Relaxed surfaces of FeNiP (Pnma)

Miller indices refer to the conventional cell with roughly a = 5.7 Å, b = 3.5 Å, c = 6.7 Å. A slab's termination, or an adsorbate's site, needn't be the most stable one. Unless it was free, the lattice is the bulk crystal's, which may come from another functional.

A (100) slab (32 Fe, 32 Ni and 32 P atoms), relaxed in r2SCAN with the first 50 atoms held:
96
Lattice="7.0044 0 0 0.015 13.3545 0 0 0 25.5439" pbc="T T F"
P 2.628 6.398 5.913
P 2.635 13.075 5.913
Fe 2.637 1.985 6.239
Fe 2.645 8.663 6.239
Fe 4.123 4.737 6.641
Fe 1.158 4.752 6.635
Fe 1.165 11.429 6.635
Fe 4.13 11.414 6.641
Ni 0.79 0.469 6.866
Ni 4.457 0.45 6.875
Ni 0.798 7.146 6.866
Ni 4.465 7.128 6.875
P 6.141 5.802 7.093
P 6.148 12.48 7.093
P 0.812 2.557 7.341
P 4.446 2.56 7.346
P 0.82 9.234 7.341
P 4.454 9.238 7.346
Ni 6.134 3.781 7.992
Ni 6.141 10.458 7.992
Ni 2.62 3.676 8.136
Ni 2.628 10.354 8.136
Fe 2.663 1.022 8.586
Fe 2.67 7.699 8.586
Fe 6.114 1.108 8.678
Fe 6.121 7.785 8.678
Fe 0.782 5.546 8.986
Fe 4.359 5.536 8.994
Fe 0.79 12.223 8.986
Fe 4.366 12.213 8.994
Ni 0.888 2.916 9.633
Ni 4.39 2.916 9.633
Ni 0.896 9.593 9.633
Ni 4.398 9.593 9.633
P 0.876 0.824 10.266
P 4.379 0.824 10.266
P 2.631 4.162 10.259
P 6.134 4.162 10.259
P 0.884 7.501 10.266
P 4.386 7.501 10.266
P 2.639 10.839 10.259
P 6.141 10.839 10.259
Ni 2.643 6.254 10.892
Ni 6.145 6.254 10.892
Ni 2.651 12.932 10.892
Ni 6.153 12.932 10.892
Fe 2.642 2.212 11.522
Fe 6.145 2.212 11.522
Fe 2.65 8.889 11.522
Fe 6.152 8.889 11.522
Fe 0.862 4.446 11.871
Fe 4.368 4.45 11.857
Fe 0.87 11.124 11.871
Fe 4.375 11.127 11.857
Ni 0.874 0.411 12.493
Ni 4.374 0.417 12.498
Ni 0.881 7.088 12.493
Ni 4.381 7.094 12.498
P 4.365 2.512 13.147
P 2.631 5.841 13.111
P 6.131 5.835 13.101
P 4.373 9.189 13.147
P 2.639 12.518 13.111
P 6.139 12.513 13.101
P 0.862 2.505 13.153
P 0.87 9.182 13.153
Ni 2.605 3.764 13.75
Ni 6.103 3.76 13.773
Ni 2.613 10.441 13.75
Ni 6.11 10.438 13.773
Fe 2.594 1.136 14.386
Fe 6.14 1.16 14.392
Fe 2.601 7.813 14.386
Fe 6.147 7.838 14.392
Fe 0.878 5.52 14.738
Fe 0.885 12.197 14.738
Fe 4.397 5.538 14.751
Fe 4.405 12.215 14.751
Ni 0.919 2.929 15.359
Ni 4.314 2.903 15.352
Ni 0.926 9.606 15.359
Ni 4.322 9.58 15.352
P 2.624 4.174 15.985
P 6.113 4.166 16.022
P 6.121 10.843 16.022
P 2.631 10.851 15.985
P 4.351 0.798 16.208
P 0.912 0.85 16.236
P 0.92 7.528 16.236
P 4.359 7.475 16.208
Ni 2.612 6.283 16.426
Ni 2.62 12.96 16.426
Ni 6.164 6.255 16.457
Ni 6.171 12.932 16.457
Fe 6.11 2.053 16.77
Fe 6.118 8.73 16.77

A (100) slab with F added as an adsorbate (1 F, 32 Fe, 32 Ni and 32 P atoms, net moment 1.4 μB), relaxed in r2SCAN with the first 50 atoms held:
97
Lattice="7.0044 0 0 0.015 13.3545 0 0 0 25.5439" pbc="T T F"
Fe 6.121 2.06 6.292
Fe 6.128 8.738 6.292
Ni 2.622 6.29 6.629
Ni 6.169 6.26 6.599
Ni 6.177 12.937 6.599
Ni 2.629 12.968 6.629
P 0.918 0.853 6.838
P 0.926 7.53 6.838
P 4.359 0.809 6.853
P 4.367 7.486 6.853
P 6.124 4.171 7.041
P 6.132 10.848 7.041
P 2.631 4.181 7.08
P 2.638 10.858 7.08
Ni 0.927 2.934 7.71
Ni 4.324 2.911 7.714
Ni 0.935 9.611 7.71
Ni 4.332 9.588 7.714
Fe 0.889 5.526 8.317
Fe 4.403 5.544 8.306
Fe 0.896 12.204 8.317
Fe 4.41 12.221 8.306
Fe 2.6 1.147 8.67
Fe 6.135 1.173 8.666
Fe 2.607 7.824 8.67
Fe 6.143 7.85 8.666
Ni 2.617 3.77 9.312
Ni 6.115 3.769 9.29
Ni 2.624 10.447 9.312
Ni 6.123 10.446 9.29
P 0.878 2.515 9.927
P 4.381 2.515 9.927
P 2.633 5.854 9.934
P 6.135 5.854 9.934
P 0.886 9.192 9.927
P 4.388 9.192 9.927
P 2.641 12.531 9.934
P 6.143 12.531 9.934
Ni 0.867 0.423 10.56
Ni 4.369 0.423 10.56
Ni 0.874 7.1 10.56
Ni 4.376 7.1 10.56
Fe 0.867 4.465 11.19
Fe 4.37 4.465 11.19
Fe 0.875 11.143 11.19
Fe 4.377 11.143 11.19
Fe 2.642 2.212 11.522
Fe 6.145 2.212 11.522
Fe 2.65 8.889 11.522
Fe 6.152 8.889 11.522
Ni 6.132 12.931 12.148
Ni 6.143 6.249 12.161
Ni 2.633 6.252 12.189
Ni 2.639 12.917 12.174
P 0.876 0.809 12.758
P 4.387 0.831 12.755
P 2.634 4.166 12.827
P 6.135 4.16 12.812
P 0.901 7.496 12.768
P 4.414 7.507 12.757
P 2.649 10.829 12.827
P 6.165 10.844 12.819
Ni 0.861 2.879 13.389
Ni 4.42 2.892 13.44
Ni 0.88 9.545 13.444
Ni 4.462 9.563 13.445
Fe 4.376 5.527 14.047
Fe 0.809 12.203 14.043
Fe 0.806 5.543 14.118
Fe 4.353 12.219 14.064
Fe 2.677 0.99 14.422
Fe 6.106 1.076 14.393
Fe 6.183 7.74 14.398
Fe 2.726 7.66 14.478
Ni 2.6 3.651 14.931
Ni 2.647 10.321 14.923
Ni 6.143 3.755 15.077
Ni 6.165 10.466 15.092
P 0.824 2.481 15.594
P 4.407 2.551 15.732
P 0.836 9.196 15.73
P 4.489 9.234 15.725
P 6.139 12.516 15.945
P 6.204 5.738 16.038
Ni 0.851 0.437 16.157
Ni 4.39 0.462 16.205
Ni 0.856 7.077 16.2
Ni 4.557 7.125 16.191
Fe 4.163 4.739 16.392
Fe 1.178 11.417 16.414
Fe 4.131 11.422 16.42
Fe 1.18 4.628 16.681
Fe 2.677 8.644 16.805
Fe 2.567 2.063 17.04
P 2.704 6.408 17.111
P 2.627 13.049 17.224
F 1.873 3.445 18.234

A (100) slab with F added as an adsorbate (1 F, 32 Fe, 32 Ni and 32 P atoms, net moment 0.8 μB), relaxed in r2SCAN with the first 50 atoms held:
97
Lattice="7.0044 0 0 0.015 13.3545 0 0 0 25.5439" pbc="T T F"
Fe 6.121 2.06 6.292
Fe 6.128 8.738 6.292
Ni 2.622 6.29 6.629
Ni 6.169 6.26 6.599
Ni 6.177 12.937 6.599
Ni 2.629 12.968 6.629
P 0.918 0.853 6.838
P 0.926 7.53 6.838
P 4.359 0.809 6.853
P 4.367 7.486 6.853
P 6.124 4.171 7.041
P 6.132 10.848 7.041
P 2.631 4.181 7.08
P 2.638 10.858 7.08
Ni 0.927 2.934 7.71
Ni 4.324 2.911 7.714
Ni 0.935 9.611 7.71
Ni 4.332 9.588 7.714
Fe 0.889 5.526 8.317
Fe 4.403 5.544 8.306
Fe 0.896 12.204 8.317
Fe 4.41 12.221 8.306
Fe 2.6 1.147 8.67
Fe 6.135 1.173 8.666
Fe 2.607 7.824 8.67
Fe 6.143 7.85 8.666
Ni 2.617 3.77 9.312
Ni 6.115 3.769 9.29
Ni 2.624 10.447 9.312
Ni 6.123 10.446 9.29
P 0.878 2.515 9.927
P 4.381 2.515 9.927
P 2.633 5.854 9.934
P 6.135 5.854 9.934
P 0.886 9.192 9.927
P 4.388 9.192 9.927
P 2.641 12.531 9.934
P 6.143 12.531 9.934
Ni 0.867 0.423 10.56
Ni 4.369 0.423 10.56
Ni 0.874 7.1 10.56
Ni 4.376 7.1 10.56
Fe 0.867 4.465 11.19
Fe 4.37 4.465 11.19
Fe 0.875 11.143 11.19
Fe 4.377 11.143 11.19
Fe 2.642 2.212 11.522
Fe 6.145 2.212 11.522
Fe 2.65 8.889 11.522
Fe 6.152 8.889 11.522
Ni 2.629 6.238 12.169
Ni 6.135 6.254 12.152
Ni 2.634 12.926 12.193
Ni 6.138 12.928 12.164
P 4.401 7.502 12.748
P 0.876 0.823 12.775
P 4.388 0.826 12.759
P 2.635 4.152 12.823
P 6.156 4.166 12.816
P 0.895 7.501 12.766
P 2.652 10.84 12.834
P 6.166 10.834 12.802
Ni 0.861 2.871 13.448
Ni 4.442 2.898 13.436
Ni 0.891 9.557 13.442
Ni 4.455 9.575 13.392
Fe 0.816 5.535 14.055
Fe 4.341 5.538 14.06
Fe 0.803 12.209 14.07
Fe 4.334 12.193 14.14
Fe 6.095 1.094 14.383
Fe 2.697 7.666 14.389
Fe 6.155 7.745 14.392
Fe 2.7 1.018 14.459
Ni 2.634 3.654 14.922
Ni 2.671 10.301 14.938
Ni 6.145 3.803 15.087
Ni 6.159 10.438 15.071
P 4.475 9.159 15.6
P 4.469 2.534 15.722
P 0.814 2.565 15.733
P 0.889 9.237 15.743
P 6.181 5.855 15.939
P 6.132 12.427 16.01
Ni 4.47 0.401 16.201
Ni 0.746 0.471 16.171
Ni 4.427 7.098 16.163
Ni 0.911 7.165 16.19
Fe 4.142 4.727 16.415
Fe 1.188 4.771 16.42
Fe 1.152 11.429 16.406
Fe 4.162 11.29 16.648
Fe 2.639 1.972 16.799
P 2.607 13.086 17.048
Fe 2.765 8.746 17.069
P 2.666 6.372 17.231
F 3.504 10.127 18.227

A (100) slab (32 Fe, 32 Ni and 32 P atoms), relaxed in r2SCAN with the first 50 atoms held:
96
Lattice="7.0044 0 0 0.015 13.3545 0 0 0 25.5439" pbc="T T F"
Fe 6.121 2.06 6.292
Fe 6.128 8.738 6.292
Ni 2.622 6.29 6.629
Ni 6.169 6.26 6.599
Ni 6.177 12.937 6.599
Ni 2.629 12.968 6.629
P 0.918 0.853 6.838
P 0.926 7.53 6.838
P 4.359 0.809 6.853
P 4.367 7.486 6.853
P 6.124 4.171 7.041
P 6.132 10.848 7.041
P 2.631 4.181 7.08
P 2.638 10.858 7.08
Ni 0.927 2.934 7.71
Ni 4.324 2.911 7.714
Ni 0.935 9.611 7.71
Ni 4.332 9.588 7.714
Fe 0.889 5.526 8.317
Fe 4.403 5.544 8.306
Fe 0.896 12.204 8.317
Fe 4.41 12.221 8.306
Fe 2.6 1.147 8.67
Fe 6.135 1.173 8.666
Fe 2.607 7.824 8.67
Fe 6.143 7.85 8.666
Ni 2.617 3.77 9.312
Ni 6.115 3.769 9.29
Ni 2.624 10.447 9.312
Ni 6.123 10.446 9.29
P 0.878 2.515 9.927
P 4.381 2.515 9.927
P 2.633 5.854 9.934
P 6.135 5.854 9.934
P 0.886 9.192 9.927
P 4.388 9.192 9.927
P 2.641 12.531 9.934
P 6.143 12.531 9.934
Ni 0.867 0.423 10.56
Ni 4.369 0.423 10.56
Ni 0.874 7.1 10.56
Ni 4.376 7.1 10.56
Fe 0.867 4.465 11.19
Fe 4.37 4.465 11.19
Fe 0.875 11.143 11.19
Fe 4.377 11.143 11.19
Fe 2.642 2.212 11.522
Fe 6.145 2.212 11.522
Fe 2.65 8.889 11.522
Fe 6.152 8.889 11.522
Ni 6.132 6.253 12.149
Ni 6.14 12.93 12.149
Ni 2.628 6.247 12.187
Ni 2.634 12.924 12.187
P 0.882 0.821 12.764
P 4.392 0.823 12.757
P 2.64 4.154 12.823
P 6.155 4.164 12.817
P 0.89 7.498 12.764
P 4.4 7.501 12.758
P 2.648 10.832 12.824
P 6.162 10.841 12.817
Ni 0.868 2.869 13.441
Ni 4.443 2.884 13.436
Ni 0.876 9.546 13.441
Ni 4.451 9.561 13.437
Fe 0.78 5.537 14.059
Fe 4.368 5.524 14.055
Fe 0.788 12.214 14.059
Fe 4.377 12.201 14.053
Fe 6.13 1.078 14.386
Fe 6.138 7.754 14.386
Fe 2.693 0.99 14.477
Fe 2.701 7.664 14.478
Ni 2.636 3.638 14.918
Ni 2.644 10.314 14.918
Ni 6.15 3.766 15.084
Ni 6.158 10.443 15.084
P 0.825 2.532 15.728
P 4.468 2.534 15.72
P 0.832 9.209 15.729
P 4.476 9.211 15.722
P 6.159 5.782 15.976
P 6.167 12.459 15.975
Ni 0.81 0.444 16.198
Ni 4.479 0.426 16.196
Ni 0.816 7.122 16.199
Ni 4.486 7.104 16.199
Fe 1.184 4.731 16.417
Fe 4.132 4.717 16.411
Fe 1.192 11.408 16.417
Fe 4.139 11.394 16.411
Fe 2.655 1.961 16.821
Fe 2.662 8.637 16.821
P 2.646 6.375 17.16
P 2.654 13.052 17.16
